Relaxed structures: amorphous Fe59Zr19Si14Y8

A learned potential made each cell by melting and quenching, and DFT then relaxed it at 0 K.

A cell of the glass, with its volume free (59 Fe, 14 Si, 8 Y and 19 Zr atoms), relaxed in r2SCAN:
100
Lattice="11.5948 0 0 0 11.5948 0 0 0 11.5948" pbc="T T T"
Y 6.523 1.808 0.226
Fe 9.264 3.345 0.197
Zr 1.573 0.055 0.252
Y 4.961 5.79 0.314
Fe 3.995 8.37 0.264
Fe 0.204 3.92 0.891
Si 1.279 8.696 1.026
Zr 8.262 7.203 1.221
Zr 6.787 10.322 1.417
Fe 3.837 0.913 1.455
Si 7.272 4.313 1.596
Fe 2.337 4.838 1.887
Y 10.4 9.755 2.01
Fe 0.234 6.55 2.079
Fe 2.802 7.214 2.101
Fe 5.577 7.96 2.103
Fe 1.943 2.329 2.257
Zr 4.732 3.247 2.323
Zr 3.478 10.02 2.317
Y 10.709 1.518 2.533
Zr 9.751 4.762 2.654
Fe 1.527 0.002 3.077
Fe 5.544 0.758 3.117
Si 4.119 5.674 3.242
Fe 0.666 4.096 3.42
Si 9.393 7.345 3.711
Fe 7.192 8.249 3.847
Y 7.831 2.378 3.931
Zr 6.744 5.654 3.937
Fe 3.413 1.273 3.974
Zr 1.268 8.595 4.008
Si 5.664 10.188 3.953
Fe 2.912 3.671 4.343
Fe 2.005 6.051 4.313
Zr 4.431 7.926 4.605
Y 8.507 10.577 4.613
Fe 11.133 6.005 4.705
Fe 1.024 1.794 4.788
Fe 0.058 10.964 4.802
Si 5.169 2.925 4.938
Fe 10.691 3.349 5.016
Fe 10.698 8.627 5.186
Si 8.928 4.783 5.37
Zr 3.112 10.604 5.674
Si 10.329 1.111 5.801
Zr 5.798 0.556 5.977
Fe 1.222 4.42 5.969
Fe 6.325 9.414 6.061
Fe 6.576 7.147 6.219
Si 2.838 1.811 6.32
Y 4.219 5.324 6.505
Si 2.482 7.895 6.457
Fe 6.859 2.896 6.741
Fe 0.328 7.053 6.699
Zr 9.125 7.321 6.805
Fe 0.759 9.537 6.847
Fe 10.202 10.408 6.788
Fe 8.251 0.71 6.943
Fe 0.947 0.355 7.041
Fe 10.662 4.985 7.088
Fe 7.415 5.094 7.12
Fe 0.206 2.63 7.187
Fe 9.285 2.943 7.164
Fe 4.669 8.209 7.341
Fe 4.618 2.756 7.462
Si 5.21 10.435 7.869
Fe 2.925 9.606 8.245
Fe 2.364 3.206 8.262
Fe 1.555 5.541 8.256
Zr 7.82 9.772 8.345
Fe 6.703 1.068 8.679
Zr 10.185 0.588 8.752
Fe 1.138 8.053 8.801
Fe 10.487 9.037 8.807
Zr 3.596 0.627 8.96
Fe 8.902 5.083 8.966
Zr 6.35 6.794 8.952
Fe 10.93 6.515 9.081
Si 0.993 10.643 9.059
Fe 3.702 5.004 9.179
Zr 6.07 3.759 9.294
Si 3.492 7.363 9.416
Fe 1.014 1.468 9.463
Fe 8.524 2.588 9.545
Zr 11.244 3.79 9.599
Fe 4.874 9.248 9.782
Fe 8.843 7.383 9.962
Fe 6.576 10.909 10.305
Fe 2.313 9.313 10.588
Fe 11.002 10.487 10.87
Fe 7.793 5.168 10.996
Fe 8.781 9.564 10.982
Fe 8.777 0.371 11.106
Y 2.806 3.117 11.108
Zr 1.54 6.294 11.105
Fe 10.935 8.051 11.179
Fe 6.589 8.417 11.202
Fe 10.932 1.616 11.297
Fe 10.275 5.699 11.416
Si 4.341 10.865 11.404

A cell of the glass, with its volume free (59 Fe, 14 Si, 8 Y and 19 Zr atoms), relaxed in r2SCAN:
100
Lattice="11.523 0 0 0 11.523 0 0 0 11.523" pbc="T T T"
Fe 2.425 6.833 0.093
Fe 8.627 3.143 0.246
Si 8.264 8.706 0.189
Zr 1.753 9.949 0.298
Fe 10.939 2.278 0.382
Fe 4.175 8.633 0.447
Fe 6.149 7.237 0.48
Fe 1.813 1.138 0.896
Fe 6.239 4.327 0.917
Fe 0.222 6.561 0.985
Zr 8.858 5.986 1.054
Y 1.801 4.068 1.231
Fe 4.413 2.502 1.336
Fe 6.379 9.901 1.308
Fe 10.905 11.479 1.309
Fe 4.249 6.123 1.599
Zr 6.756 1.224 1.836
Zr 10.672 8.734 1.836
Fe 8.64 10.538 1.803
Fe 9.325 1.668 2.151
Si 10.347 3.908 2.163
Fe 7.74 8.074 2.432
Zr 2.385 8.039 2.65
Fe 7.828 3.641 2.656
Fe 6.424 5.938 2.697
Si 5.299 8.208 2.655
Zr 4.022 10.886 2.664
Fe 0.258 1.896 2.824
Fe 1.172 10.967 2.811
Fe 2.855 1.939 3.183
Fe 4.397 4.044 3.241
Fe 2.536 5.589 3.379
Fe 8.652 5.794 3.54
Zr 11.241 6.157 3.722
Fe 5.237 1.806 3.854
Zr 6.876 10.209 4.041
Fe 9.357 8.24 4.133
Fe 4.511 6.502 4.171
Y 9.846 11.325 4.183
Fe 0.222 9.2 4.472
Si 7.435 1.586 4.693
Fe 6.878 7.441 4.734
Si 2.474 9.871 4.73
Zr 9.784 3.247 4.826
Fe 4.561 8.855 4.809
Zr 1.448 3.804 4.911
Y 6.505 4.483 5.231
Y 1.135 0.767 5.461
Fe 3.998 2.698 5.572
Zr 4.527 0.059 5.738
Y 2.036 7.168 5.73
Fe 3.631 4.973 5.792
Fe 8.934 6.144 5.766
Fe 10.79 7.789 6.184
Fe 8.558 8.77 6.251
Fe 7.861 11.329 6.522
Fe 11.02 5.306 6.551
Fe 4.83 7.057 6.559
Fe 6.218 9.16 6.556
Fe 10.429 10.37 6.701
Fe 1.139 9.582 6.855
Si 9.947 1.279 6.963
Fe 6.271 2.002 6.962
Fe 3.763 9.238 7.11
Si 7.094 6.876 7.176
Fe 11.454 3.075 7.484
Si 1.623 5.018 7.598
Zr 8.719 3.774 7.68
Zr 2.477 2.492 7.843
Si 2.764 11.269 7.88
Si 9.515 6.623 8.062
Fe 0.453 0.684 8.228
Y 4.836 4.559 8.186
Fe 0.388 6.934 8.208
Fe 7.944 1.143 8.522
Fe 10.653 8.807 8.503
Zr 5.838 10.981 8.451
Fe 4.523 1.441 8.642
Fe 5.44 7.962 8.739
Fe 9.868 11.184 8.825
Zr 8.078 9.012 8.863
Zr 2.878 7.277 8.992
Fe 1.015 10.008 9.2
Fe 10.016 2.103 9.508
Fe 3.613 9.782 9.666
Fe 2.292 4.715 9.91
Y 7.374 5.763 9.883
Fe 2.383 0.492 10.013
Y 10.951 4.845 10.048
Fe 1.032 2.494 10.138
Zr 6.35 2.575 10.274
Fe 9.77 7.418 10.395
Si 0.503 7.855 10.469
Si 11.5 0.339 10.573
Si 3.482 2.683 10.587
Si 5.989 9.344 10.592
Fe 10.379 9.746 10.852
Zr 8.317 0.103 11.015
Fe 4.443 5.223 10.96
Zr 4.628 0.169 11.359

A cell of the glass, with its volume free (59 Fe, 14 Si, 8 Y and 19 Zr atoms), relaxed in r2SCAN:
100
Lattice="11.5739 0 0 0 11.5739 0 0 0 11.5739" pbc="T T T"
Fe 1.647 1.039 0.211
Y 10.634 2.565 0.206
Zr 9.477 5.804 0.219
Fe 7.323 10.322 0.353
Fe 2.914 6.029 0.475
Si 4.029 3.789 0.643
Fe 0.043 7.886 0.551
Fe 3.93 1.452 0.771
Fe 7.874 3.468 0.791
Fe 4.206 10.603 0.989
Fe 6.649 7.782 1.078
Fe 1.351 10.053 1.134
Fe 0.576 5.453 1.29
Fe 8.878 8.49 1.307
Fe 6.376 0.876 1.413
Fe 4.271 8.06 1.598
Fe 11.55 0.162 2.19
Fe 5.794 3.045 2.228
Fe 2.262 0.322 2.429
Fe 10.235 4.421 2.392
Y 1.648 3.033 2.511
Fe 10.864 9.271 2.46
Zr 8.834 11.484 2.462
Fe 10.333 6.843 2.689
Zr 7.759 5.368 2.754
Zr 1.777 7.712 2.762
Zr 6.186 9.877 2.797
Si 4.53 0.532 2.943
Fe 8.155 2.624 2.936
Si 10.407 2.128 3.023
Y 4.296 5.426 3.065
Fe 3.32 9.945 3.291
Fe 6.445 7.331 3.379
Fe 8.675 8.656 3.696
Si 0.47 5.523 3.782
Fe 6.589 1.082 3.963
Fe 0.954 10.213 3.957
Fe 4.163 2.408 4.293
Fe 4.379 8.019 4.367
Fe 11.538 1.002 4.65
Fe 2.54 0.49 4.738
Fe 11.101 7.794 4.75
Fe 10.273 10.427 4.657
Fe 8.964 1.356 5.01
Fe 7.807 10.718 4.997
Zr 10.015 4.011 5.052
Fe 8.545 6.641 5.105
Zr 6.765 3.456 5.154
Fe 2.358 6.122 5.242
Fe 6.598 8.545 5.416
Fe 6.223 6.072 5.462
Zr 4.94 10.963 5.46
Si 4.175 4.361 5.815
Zr 1.717 2.779 5.928
Zr 2.397 9.016 5.916
Fe 8.936 8.81 6.133
Si 0.471 5.228 6.28
Si 6.98 0.895 6.508
Fe 4.21 6.71 6.487
Fe 0.812 11.384 6.452
Fe 4.777 2.07 6.56
Si 11.303 9.281 6.63
Si 10.79 1.907 6.717
Si 8.284 5.035 6.991
Si 2.994 0.649 7.136
Fe 8.46 2.605 7.245
Si 4.84 8.962 7.327
Zr 9.484 11.25 7.327
Fe 1.461 7.054 7.383
Fe 7.002 10.055 7.39
Zr 10.258 6.915 7.467
Zr 6.963 7.343 7.827
Zr 2.522 4.552 8.04
Y 5.823 4.331 8.266
Fe 3.075 10.251 8.307
Fe 5.17 11.471 8.258
Y 10.691 4.041 8.596
Fe 8.959 9.019 8.662
Fe 6.827 1.572 8.876
Y 0.812 1.069 9.037
Zr 3.511 7.278 9.056
Zr 0.856 9.191 9.177
Fe 9.368 1.541 9.26
Fe 8.452 6.017 9.453
Zr 3.784 1.972 9.601
Fe 7.639 10.918 9.601
Fe 8.117 3.525 9.966
Si 10.287 7.736 10.113
Fe 3.789 4.835 10.171
Zr 0.949 6.164 10.232
Y 5.333 9.142 10.319
Fe 2.88 10.898 10.598
Fe 5.611 0.293 10.747
Fe 7.992 8.177 10.679
Fe 5.953 2.773 11.034
Fe 1.861 3.613 11.049
Fe 8.001 1.201 11.238
Y 10.239 10.583 11.169
Zr 6.108 5.613 11.364
Si 2.461 8.366 11.438

A cell of the glass, with its volume free (59 Fe, 14 Si, 8 Y and 19 Zr atoms), relaxed in r2SCAN:
100
Lattice="11.5358 0 0 0 11.5358 0 0 0 11.5358" pbc="T T T"
Fe 1.807 10.752 0.013
Fe 6.21 7.809 0.193
Fe 10.174 4.872 0.394
Zr 4.956 11.171 0.535
Si 0.353 1.415 0.647
Fe 1.72 5.991 0.884
Fe 2.592 3.748 0.989
Zr 4.529 5.818 1.384
Fe 1.277 8.591 1.436
Zr 7.831 9.757 1.506
Fe 5.016 2.898 1.577
Fe 9.546 0.413 1.684
Si 11.007 6.71 1.69
Fe 10.424 9.08 1.702
Fe 6.654 0.958 1.796
Fe 0.5 10.936 1.989
Fe 2.212 1.453 2.241
Y 8.517 2.989 2.221
Zr 0.307 3.79 2.277
Zr 8.254 6.47 2.281
Fe 3.622 8.338 2.26
Fe 2.888 10.603 2.352
Si 5.94 7.922 2.665
Fe 5.427 10.241 2.887
Si 4.425 0.942 3.046
Fe 11.2 1.217 3.232
Si 6.133 4.483 3.222
Zr 1.739 6.543 3.397
Fe 7.518 0.042 3.696
Zr 3.401 3.746 3.651
Fe 10.169 7.894 3.719
Fe 9.861 10.531 3.715
Fe 10.355 5.446 3.89
Fe 6.168 2.265 4.061
Fe 4.433 6.31 4.062
Zr 0.929 9.462 4.129
Fe 6.738 6.44 4.496
Fe 2.545 0.033 4.61
Fe 1.403 2.169 4.636
Zr 7.592 9.031 4.627
Fe 8.983 1.387 4.721
Si 10.629 3.064 4.697
Zr 4.26 8.89 4.888
Fe 5.579 11.364 4.937
Fe 0.89 4.556 5.102
Zr 8.119 4.048 5.181
Fe 4.121 1.773 5.392
Fe 8.939 6.814 5.554
Fe 11.481 6.881 5.6
Fe 2.926 5.683 5.761
Fe 2.068 7.818 5.779
Zr 11.21 0.304 5.931
Fe 10.286 9.071 5.952
Zr 5.292 4.368 6.064
Fe 8.6 10.979 6.097
Si 2.664 3.407 6.436
Fe 10.235 4.849 6.496
Si 6.436 7.398 6.601
Si 3.968 11.27 6.631
Zr 6.707 1.484 6.741
Fe 1.865 10.209 6.768
Fe 2.047 1.148 6.925
Fe 0.256 2.924 6.907
Si 9.436 2.18 7.175
Fe 8.464 8.591 7.448
Fe 0.762 8.266 7.621
Zr 6.075 9.956 7.554
Zr 1.165 5.51 7.74
Fe 8.188 6.086 7.779
Fe 10.316 7.034 7.816
Fe 4.056 1.906 7.927
Fe 7.767 3.778 7.856
Y 3.726 7.522 7.935
Fe 3.815 4.495 8.434
Si 6.037 5.404 8.407
Fe 10.578 9.59 8.411
Zr 8.563 11.226 8.738
Fe 1.86 3.233 8.754
Fe 5.808 3.041 8.988
Fe 3.616 10.972 8.975
Fe 6.439 7.646 9.103
Y 0.03 1.146 9.154
Zr 10.14 4.269 9.165
Si 1.409 9.938 9.243
Fe 5.827 0.509 9.444
Fe 8.124 2.187 9.59
Fe 4.917 6.196 10.288
Si 6.574 9.806 10.329
Fe 2.642 5.286 10.362
Y 0.366 7.293 10.402
Y 8.831 7.803 10.386
Y 3.069 1.652 10.681
Fe 0.669 3.775 10.887
Fe 4.527 3.912 10.884
Y 7.346 4.791 10.956
Y 3.562 8.566 10.975
Zr 10.635 10.545 11.133
Si 6.162 2.079 11.216
Fe 7.898 0.381 11.295
Fe 9.914 2.433 11.34
